Relaxed structures from a DFT study of P substituting for Al at the coincidence interface of Al3Sc(111) with two sheets of graphene

They can include metastable forms and reference structures, such as a clean host or a free molecule. Learned potentials proposed many of the starting structures, and made any amorphous part.

A periodic cell (Al53C64PSc18), relaxed in r2SCAN+rVV10 with the first 44 atoms held:
136
Lattice="8.6554 4.9972 0 -8.6554 4.9972 0 0 0 22.6063" pbc="T T T"
C -0.731 1.244 16.466
C 2.155 1.244 16.472
C -2.894 2.493 16.453
C -0.009 2.493 16.47
C 1.433 2.492 16.475
C 4.319 2.493 16.47
C -5.058 3.741 16.466
C -2.172 3.741 16.467
C -0.73 3.742 16.472
C 2.155 3.742 16.477
C 3.598 3.743 16.466
C 6.482 3.743 16.467
C -7.221 4.992 16.475
C -4.337 4.991 16.477
C -2.893 4.991 16.479
C -0.01 4.992 16.477
C 1.433 4.992 16.479
C 4.319 4.992 16.453
C 5.761 4.992 16.453
C 8.646 4.992 16.477
C -5.058 6.242 16.475
C -2.172 6.242 16.477
C -0.73 6.241 16.475
C 2.155 6.242 16.467
C 3.598 6.241 16.453
C 6.482 6.241 16.453
C -2.894 7.49 16.472
C -0.008 7.489 16.477
C 1.434 7.49 16.472
C 4.319 7.49 16.453
C -0.73 8.739 16.479
C 2.155 8.739 16.47
Al -2.2 2.061 20.087
Al 0.738 2.064 20.078
Al -6.503 4.604 20.078
Al -0.728 4.604 20.079
Al 5.04 4.607 20.087
Al -5.081 7.057 20.078
Al -2.149 7.057 20.079
Al 0.686 7.061 20.079
Al 3.625 7.058 20.087
Sc -3.615 4.575 20.22
Sc 2.155 4.575 20.22
Sc 7.925 4.575 20.22
Al -0.737 1.259 2.291
Sc 2.15 1.262 2.296
Al -5.06 3.758 2.304
Al -2.181 3.759 2.307
Al 0.713 3.767 2.298
Al 3.585 3.76 2.298
Al 6.473 3.759 2.288
Al -3.625 6.247 2.294
Sc -0.735 6.251 2.304
Al 2.149 6.258 2.306
Sc 5.03 6.262 2.3
Al 0.71 8.752 2.293
Al 0.698 2.118 4.648
Al -6.487 4.573 4.637
Al 5.013 4.587 4.638
Sc 7.911 4.595 4.611
Al -2.199 7.087 4.64
Al -2.178 2.104 4.663
Al 3.574 2.086 4.678
Sc -3.612 4.594 4.671
Al -0.733 4.597 4.708
Sc 2.146 4.595 4.674
Al 0.721 7.097 4.656
Al 3.591 7.098 4.704
Al 0.81 0.487 6.853
Al 6.43 5.403 6.912
Al -0.776 7.887 6.904
Sc 5.003 2.925 7
Al -3.598 2.928 7.068
Sc -0.724 2.865 7.101
Al 2.145 2.953 7.093
Al -5.013 5.408 7.061
Al -2.173 5.421 7.104
Al 0.733 5.436 7.082
Al 3.575 5.435 7.07
Sc 2.108 7.981 7.124
Al -0.515 9.642 9.009
Sc -6.586 6.072 9.366
Sc 5.265 6.174 9.35
Sc -0.598 6.55 9.391
Al -4.81 3.688 9.52
Al 3.491 3.737 9.489
Al -2.062 3.909 9.498
Al 0.761 3.919 9.497
Al -3.613 6.138 9.483
Al 2.346 6.184 9.514
Al 6.031 3.503 9.913
P 1.442 8.44 9.874
C 0.013 0.108 13.138
C -2.15 1.358 13.117
C 0.734 1.358 13.116
C 2.178 1.359 13.123
C -4.316 2.61 13.139
C -1.428 2.609 13.119
C 0.013 2.609 13.118
C 2.9 2.609 13.135
C -3.593 3.857 13.144
C -2.151 3.858 13.137
C 0.736 3.858 13.132
C 2.177 3.858 13.139
C -5.756 5.105 13.146
C 0.013 5.107 13.15
C 2.899 5.107 13.146
C 4.34 5.106 13.143
C 7.227 5.106 13.138
C 5.062 6.356 13.123
C 4.341 2.607 13.155
C -6.479 3.857 13.165
C 5.062 3.857 13.156
C 6.505 3.857 13.16
C -4.314 5.106 13.151
C -1.429 5.107 13.153
C -3.592 6.355 13.158
C -2.151 6.355 13.167
C 0.735 6.356 13.158
C 2.177 6.357 13.153
C -1.428 7.604 13.169
C 0.013 7.606 13.168
C 2.898 7.606 13.159
C 0.735 8.854 13.165
Al 0.736 0.436 22.508
Al -3.619 2.893 22.519
Al 2.151 2.893 22.516
Al -5.084 5.431 22.512
Al -2.153 5.431 22.514
Al 0.688 5.432 22.515
Al 3.615 5.433 22.515
Al 6.454 5.432 22.511
Al -0.732 7.884 22.515
Sc -0.733 2.921 22.581
Sc 5.036 2.919 22.573
Sc 2.154 7.917 22.579

A periodic cell (Al54C64Sc18), relaxed in r2SCAN+rVV10 with the first 44 atoms held:
136
Lattice="8.6554 4.9972 0 -8.6554 4.9972 0 0 0 22.6063" pbc="T T T"
C -0.731 1.244 16.466
C 2.155 1.244 16.472
C -2.894 2.493 16.453
C -0.009 2.493 16.47
C 1.433 2.492 16.475
C 4.319 2.493 16.47
C -5.058 3.741 16.466
C -2.172 3.741 16.467
C -0.73 3.742 16.472
C 2.155 3.742 16.477
C 3.598 3.743 16.466
C 6.482 3.743 16.467
C -7.221 4.992 16.475
C -4.337 4.991 16.477
C -2.893 4.991 16.479
C -0.01 4.992 16.477
C 1.433 4.992 16.479
C 4.319 4.992 16.453
C 5.761 4.992 16.453
C 8.646 4.992 16.477
C -5.058 6.242 16.475
C -2.172 6.242 16.477
C -0.73 6.241 16.475
C 2.155 6.242 16.467
C 3.598 6.241 16.453
C 6.482 6.241 16.453
C -2.894 7.49 16.472
C -0.008 7.489 16.477
C 1.434 7.49 16.472
C 4.319 7.49 16.453
C -0.73 8.739 16.479
C 2.155 8.739 16.47
Al -2.2 2.061 20.087
Al 0.738 2.064 20.078
Al -6.503 4.604 20.078
Al -0.728 4.604 20.079
Al 5.04 4.607 20.087
Al -5.081 7.057 20.078
Al -2.149 7.057 20.079
Al 0.686 7.061 20.079
Al 3.625 7.058 20.087
Sc -3.615 4.575 20.22
Sc 2.155 4.575 20.22
Sc 7.925 4.575 20.22
Al -0.735 1.253 2.307
Sc 2.15 1.253 2.302
Al -5.062 3.753 2.308
Al -2.18 3.753 2.307
Al 0.708 3.753 2.308
Al 3.59 3.753 2.307
Al 6.478 3.753 2.308
Al -3.62 6.25 2.307
Sc -0.735 6.25 2.301
Al 2.15 6.25 2.307
Sc 5.036 6.25 2.302
Al 0.705 8.751 2.306
Al -2.18 2.09 4.667
Al 0.709 2.089 4.668
Al 3.59 2.089 4.666
Al -6.507 4.589 4.668
Sc -3.622 4.589 4.673
Al -0.737 4.589 4.667
Sc 2.148 4.589 4.673
Al 5.034 4.589 4.668
Sc 7.918 4.589 4.673
Al -2.177 7.086 4.668
Al 0.705 7.087 4.666
Al 3.594 7.086 4.668
Sc -0.739 2.926 7.002
Sc 5.031 2.927 7.002
Sc 2.146 7.924 7.001
Al 0.682 0.414 7.063
Al -3.624 2.955 7.061
Al 2.147 2.956 7.063
Al -5.046 5.413 7.063
Al -2.204 5.412 7.063
Al 0.724 5.413 7.063
Al 3.567 5.412 7.063
Al 6.494 5.413 7.063
Al -0.739 7.953 7.062
Sc 2.144 1.268 9.36
Sc -0.742 6.265 9.36
Sc 5.029 6.265 9.36
Al -0.741 1.236 9.501
Al -5.043 3.779 9.503
Al -2.21 3.781 9.494
Al 0.727 3.78 9.504
Al 3.56 3.78 9.503
Al 6.497 3.78 9.496
Al -3.626 6.236 9.505
Al 2.144 6.235 9.495
Al 0.676 8.776 9.502
C -0.778 1.198 13.138
C 0.665 1.198 13.146
C -2.941 2.448 13.121
C -1.499 2.447 13.13
C 1.386 2.447 13.145
C 2.828 2.447 13.143
C -5.106 3.697 13.136
C -3.664 3.697 13.131
C -0.778 3.696 13.131
C 0.664 3.697 13.136
C 3.55 3.697 13.135
C 4.992 3.696 13.129
C -7.269 4.946 13.147
C -5.827 4.946 13.145
C -2.942 4.946 13.133
C -1.5 4.945 13.123
C 1.386 4.946 13.132
C 2.828 4.946 13.131
C 5.714 4.945 13.122
C 7.157 4.946 13.133
C -5.106 6.195 13.145
C -3.663 6.195 13.136
C -0.778 6.195 13.116
C 0.666 6.195 13.123
C 3.548 6.195 13.121
C 4.992 6.195 13.112
C -2.942 7.444 13.13
C -1.5 7.446 13.123
C 1.386 7.445 13.132
C 2.828 7.445 13.13
C -0.778 8.694 13.134
C 0.664 8.694 13.139
Al 0.732 0.431 22.517
Al -3.618 2.887 22.519
Al 2.152 2.886 22.518
Al -5.081 5.426 22.517
Al -2.153 5.428 22.517
Al 0.689 5.427 22.518
Al 3.617 5.427 22.518
Al 6.46 5.426 22.518
Al -0.733 7.884 22.518
Sc -0.732 2.916 22.58
Sc 5.037 2.915 22.58
Sc 2.152 7.913 22.579

A slab (Al53C64PSc18), relaxed in r2SCAN+rVV10 with the first 44 atoms held:
136
Lattice="8.6554 4.9972 0 -8.6554 4.9972 0 0 0 32.02" pbc="T T F"
C -2.894 2.493 9.842
C 4.319 4.992 9.841
C 5.761 4.992 9.842
C 3.598 6.241 9.842
C 6.482 6.241 9.841
C 4.319 7.49 9.841
C -0.731 1.244 9.855
C 2.155 1.244 9.86
C -0.009 2.493 9.859
C 1.433 2.492 9.864
C 4.319 2.493 9.859
C -5.058 3.741 9.855
C -2.172 3.741 9.856
C -0.73 3.742 9.86
C 2.155 3.742 9.866
C 3.598 3.743 9.855
C 6.482 3.743 9.856
C -7.221 4.992 9.864
C -4.337 4.991 9.866
C -2.893 4.991 9.867
C -0.01 4.992 9.865
C 1.433 4.992 9.867
C 8.646 4.992 9.866
C -5.058 6.242 9.864
C -2.172 6.242 9.865
C -0.73 6.241 9.863
C 2.155 6.242 9.856
C -2.894 7.49 9.86
C -0.008 7.489 9.865
C 1.434 7.49 9.86
C -0.73 8.739 9.867
C 2.155 8.739 9.859
Al -2.2 2.061 13.476
Al 0.738 2.064 13.467
Al -6.503 4.604 13.467
Al -0.728 4.604 13.467
Al 5.04 4.607 13.476
Al -5.081 7.057 13.467
Al -2.149 7.057 13.467
Al 0.686 7.061 13.467
Al 3.625 7.058 13.476
Sc -3.615 4.575 13.609
Sc 2.155 4.575 13.609
Sc 7.925 4.575 13.609
C -2.112 1.252 6.483
C 0.772 1.252 6.485
C -4.276 2.501 6.483
C -1.392 2.501 6.484
C 0.052 2.501 6.484
C 2.936 2.501 6.485
C -6.44 3.751 6.484
C -3.555 3.75 6.484
C -2.112 3.751 6.484
C 0.772 3.75 6.485
C 2.216 3.751 6.485
C 5.1 3.75 6.484
C -8.604 5 6.485
C -5.719 5 6.485
C -4.276 5 6.485
C -1.392 5 6.484
C 0.052 5 6.485
C 2.936 5 6.484
C 4.379 5 6.483
C 7.264 5 6.484
C -6.44 6.249 6.485
C -3.555 6.249 6.485
C -2.112 6.249 6.485
C 0.772 6.249 6.484
C 2.216 6.249 6.484
C 5.1 6.249 6.482
C -4.276 7.499 6.484
C -1.392 7.498 6.484
C 0.052 7.498 6.485
C 2.936 7.498 6.483
C -2.112 8.748 6.484
C 0.772 8.747 6.485
Al 0.732 0.432 15.908
Al -3.618 2.89 15.912
Al 2.152 2.89 15.911
Al -5.081 5.428 15.907
Al -2.15 5.43 15.907
Al 0.687 5.428 15.907
Al 3.616 5.428 15.907
Al 6.46 5.428 15.909
Al -0.733 7.886 15.913
Sc -0.732 2.917 15.977
Sc 5.039 2.917 15.974
Sc 2.151 7.914 15.973
Al -0.734 1.256 18.308
Sc 2.151 1.256 18.298
Al -5.06 3.753 18.307
Al -2.176 3.752 18.314
Al 0.705 3.751 18.315
Al 3.589 3.754 18.306
Al 6.477 3.753 18.307
Al -3.62 6.248 18.304
Sc -0.734 6.248 18.308
Al 2.151 6.248 18.305
Sc 5.036 6.253 18.299
Al 0.706 8.751 18.306
Al -2.17 2.099 20.673
Al 0.699 2.098 20.672
Al 3.586 2.091 20.67
Al -6.503 4.588 20.662
Sc -3.623 4.592 20.675
Al -0.736 4.576 20.696
Sc 2.149 4.593 20.676
Al 5.03 4.587 20.663
Sc 7.919 4.587 20.671
Al -2.18 7.085 20.669
Al 0.71 7.085 20.667
Al 3.599 7.088 20.672
Sc 5.03 2.93 23.003
Al -7.963 5.385 23
Al 6.488 5.385 23.003
Al -0.739 7.928 23.042
Sc 2.15 7.927 23.001
Sc -0.738 2.891 23.097
Al -3.622 2.96 23.063
Al 2.146 2.96 23.064
Al -5.051 5.418 23.085
Al -2.215 5.413 23.071
Al 0.737 5.412 23.072
Al 3.574 5.417 23.087
P -0.738 1.143 25.304
Sc 1.994 1.287 25.342
Sc 5.179 6.284 25.342
Sc -0.741 6.269 25.352
Al -5.074 3.786 25.549
Al 3.593 3.788 25.55
Al -2.242 3.887 25.519
Al 0.762 3.888 25.521
Al -3.691 6.259 25.527
Al 2.213 6.258 25.526
Al -2.132 8.738 25.485
Al 0.648 8.742 25.479

A slab (Al53C64PSc18), relaxed in r2SCAN+rVV10 with the first 44 atoms held:
136
Lattice="8.6554 4.9972 0 -8.6554 4.9972 0 0 0 32.02" pbc="T T F"
C -2.894 2.493 9.842
C 4.319 4.992 9.841
C 5.761 4.992 9.842
C 3.598 6.241 9.842
C 6.482 6.241 9.841
C 4.319 7.49 9.841
C -0.731 1.244 9.855
C 2.155 1.244 9.86
C -0.009 2.493 9.859
C 1.433 2.492 9.864
C 4.319 2.493 9.859
C -5.058 3.741 9.855
C -2.172 3.741 9.856
C -0.73 3.742 9.86
C 2.155 3.742 9.866
C 3.598 3.743 9.855
C 6.482 3.743 9.856
C -7.221 4.992 9.864
C -4.337 4.991 9.866
C -2.893 4.991 9.867
C -0.01 4.992 9.865
C 1.433 4.992 9.867
C 8.646 4.992 9.866
C -5.058 6.242 9.864
C -2.172 6.242 9.865
C -0.73 6.241 9.863
C 2.155 6.242 9.856
C -2.894 7.49 9.86
C -0.008 7.489 9.865
C 1.434 7.49 9.86
C -0.73 8.739 9.867
C 2.155 8.739 9.859
Al -2.2 2.061 13.476
Al 0.738 2.064 13.467
Al -6.503 4.604 13.467
Al -0.728 4.604 13.467
Al 5.04 4.607 13.476
Al -5.081 7.057 13.467
Al -2.149 7.057 13.467
Al 0.686 7.061 13.467
Al 3.625 7.058 13.476
Sc -3.615 4.575 13.609
Sc 2.155 4.575 13.609
Sc 7.925 4.575 13.609
C 0.105 0.126 6.485
C -2.059 1.376 6.483
C 0.826 1.375 6.485
C 2.269 1.375 6.485
C -4.223 2.625 6.483
C -1.338 2.624 6.484
C 0.105 2.625 6.484
C 2.989 2.624 6.485
C 4.433 2.625 6.484
C -6.387 3.874 6.484
C -3.502 3.874 6.484
C -2.059 3.874 6.484
C 0.825 3.874 6.485
C 2.269 3.874 6.485
C 5.153 3.874 6.483
C 6.596 3.874 6.484
C -5.666 5.123 6.485
C -4.223 5.123 6.485
C -1.338 5.123 6.485
C 0.105 5.123 6.485
C 2.989 5.123 6.484
C 4.433 5.123 6.483
C 7.317 5.123 6.484
C -3.502 6.372 6.485
C -2.059 6.373 6.485
C 0.825 6.372 6.484
C 2.269 6.373 6.484
C 5.153 6.372 6.482
C -1.338 7.622 6.484
C 0.105 7.622 6.485
C 2.989 7.622 6.483
C 0.825 8.871 6.485
Al 0.732 0.431 15.903
Al -3.619 2.892 15.915
Al 2.153 2.887 15.906
Al -5.079 5.425 15.909
Al -2.156 5.426 15.911
Al 0.688 5.427 15.909
Al 3.619 5.431 15.905
Al 6.459 5.428 15.91
Al -0.734 7.881 15.907
Sc -0.734 2.918 15.974
Sc 5.039 2.915 15.97
Sc 2.153 7.912 15.97
Al -0.739 1.257 18.305
Sc 2.147 1.255 18.292
Al 6.471 3.743 18.311
Al -5.055 3.755 18.314
Al -2.191 3.76 18.328
Al 0.702 3.754 18.307
Al 3.593 3.756 18.298
Al -3.618 6.241 18.311
Sc 5.037 6.249 18.304
Sc -0.733 6.251 18.304
Al 2.154 6.261 18.31
Al 0.704 8.747 18.298
Al 3.577 2.114 20.614
Al -6.535 4.587 20.617
Al -2.181 2.086 20.672
Al 0.704 2.091 20.656
Al -0.735 4.592 20.675
Sc 2.155 4.598 20.662
Al 5.035 4.577 20.684
Sc 7.914 4.578 20.661
Al -2.175 7.075 20.677
Al 0.717 7.09 20.68
Al 3.603 7.089 20.677
Sc -3.66 4.61 20.773
Al 0.608 0.402 23.013
Sc -0.715 2.91 23.008
Al 2.12 3.021 23.01
P -4.978 5.372 22.994
Sc -3.685 7.78 23.011
Sc 2.241 8.041 23.014
Al -3.561 2.901 23.11
Al -2.127 5.38 23.114
Al 0.765 5.449 23.068
Al 3.595 5.41 23.072
Al 6.482 5.356 23.067
Al -0.727 7.926 23.072
Sc -6.368 6.18 25.099
Sc -0.678 6.239 25.375
Sc 5.08 6.22 25.373
Al -0.669 1.189 25.493
Al 0.804 3.738 25.501
Al 3.608 3.725 25.481
Al 2.202 6.228 25.528
Al -2.124 8.727 25.532
Al 0.742 8.759 25.484
Al -4.959 3.7 25.633
Al -2.123 3.727 25.579
Al -3.518 6.199 25.626

A slab (Al54C64Sc18), relaxed in r2SCAN+rVV10 with the first 44 atoms held:
136
Lattice="8.6554 4.9972 0 -8.6554 4.9972 0 0 0 32.02" pbc="T T F"
C -2.894 2.493 9.842
C 4.319 4.992 9.841
C 5.761 4.992 9.842
C 3.598 6.241 9.842
C 6.482 6.241 9.841
C 4.319 7.49 9.841
C -0.731 1.244 9.855
C 2.155 1.244 9.86
C -0.009 2.493 9.859
C 1.433 2.492 9.864
C 4.319 2.493 9.859
C -5.058 3.741 9.855
C -2.172 3.741 9.856
C -0.73 3.742 9.86
C 2.155 3.742 9.866
C 3.598 3.743 9.855
C 6.482 3.743 9.856
C -7.221 4.992 9.864
C -4.337 4.991 9.866
C -2.893 4.991 9.867
C -0.01 4.992 9.865
C 1.433 4.992 9.867
C 8.646 4.992 9.866
C -5.058 6.242 9.864
C -2.172 6.242 9.865
C -0.73 6.241 9.863
C 2.155 6.242 9.856
C -2.894 7.49 9.86
C -0.008 7.489 9.865
C 1.434 7.49 9.86
C -0.73 8.739 9.867
C 2.155 8.739 9.859
Al -2.2 2.061 13.476
Al 0.738 2.064 13.467
Al -6.503 4.604 13.467
Al -0.728 4.604 13.467
Al 5.04 4.607 13.476
Al -5.081 7.057 13.467
Al -2.149 7.057 13.467
Al 0.686 7.061 13.467
Al 3.625 7.058 13.476
Sc -3.615 4.575 13.609
Sc 2.155 4.575 13.609
Sc 7.925 4.575 13.609
C 0.021 0.119 6.485
C -2.143 1.368 6.484
C 0.742 1.367 6.485
C 2.185 1.368 6.486
C -4.307 2.617 6.484
C -1.422 2.617 6.484
C 0.021 2.617 6.485
C 2.905 2.617 6.485
C 4.349 2.617 6.485
C -6.47 3.866 6.485
C -3.586 3.866 6.485
C -2.143 3.866 6.485
C 0.742 3.866 6.486
C 2.185 3.866 6.486
C 5.069 3.866 6.484
C 6.513 3.866 6.485
C -5.75 5.115 6.485
C -4.307 5.116 6.486
C -1.422 5.115 6.485
C 0.021 5.116 6.486
C 2.906 5.115 6.485
C 4.349 5.116 6.484
C 7.233 5.115 6.484
C -3.586 6.365 6.485
C -2.143 6.365 6.486
C 0.742 6.364 6.485
C 2.185 6.365 6.485
C 5.069 6.364 6.483
C -1.422 7.614 6.485
C 0.021 7.614 6.486
C 2.905 7.614 6.484
C 0.742 8.863 6.485
Al 0.732 0.431 15.909
Al -3.618 2.888 15.911
Al 2.152 2.887 15.91
Al -5.082 5.427 15.909
Al -2.153 5.428 15.909
Al 0.689 5.427 15.909
Al 3.617 5.428 15.91
Al 6.46 5.427 15.91
Al -0.733 7.884 15.91
Sc -0.732 2.916 15.972
Sc 5.037 2.916 15.972
Sc 2.152 7.913 15.972
Al -0.735 1.254 18.308
Sc 2.151 1.254 18.301
Al -5.062 3.753 18.309
Al -2.18 3.754 18.308
Al 0.708 3.753 18.309
Al 3.59 3.754 18.308
Al 6.478 3.753 18.309
Al -3.62 6.251 18.307
Sc -0.735 6.251 18.301
Al 2.15 6.251 18.307
Sc 5.036 6.251 18.302
Al 0.705 8.751 18.307
Al -2.179 2.09 20.669
Al 0.709 2.09 20.67
Al 3.591 2.09 20.669
Al -6.507 4.589 20.67
Sc -3.622 4.59 20.677
Al -0.737 4.589 20.67
Sc 2.148 4.59 20.677
Al 5.034 4.589 20.67
Sc 7.919 4.59 20.677
Al -2.177 7.087 20.67
Al 0.706 7.088 20.669
Al 3.594 7.087 20.67
Sc -0.738 2.928 23.008
Sc 5.032 2.927 23.008
Sc 2.147 7.925 23.008
Al 0.681 0.415 23.068
Al -3.624 2.957 23.067
Al 2.147 2.957 23.067
Al -5.045 5.413 23.068
Al -2.204 5.412 23.068
Al 0.726 5.413 23.068
Al 3.566 5.412 23.068
Al 6.496 5.413 23.068
Al -0.738 7.954 23.067
Sc 2.144 1.268 25.352
Sc -0.741 6.266 25.352
Sc 5.029 6.266 25.352
Al -0.741 1.243 25.52
Al -5.045 3.779 25.52
Al -2.206 3.779 25.52
Al 0.725 3.779 25.52
Al 3.564 3.779 25.52
Al 6.495 3.779 25.52
Al -3.626 6.24 25.521
Al 2.145 6.24 25.52
Al 0.679 8.776 25.52
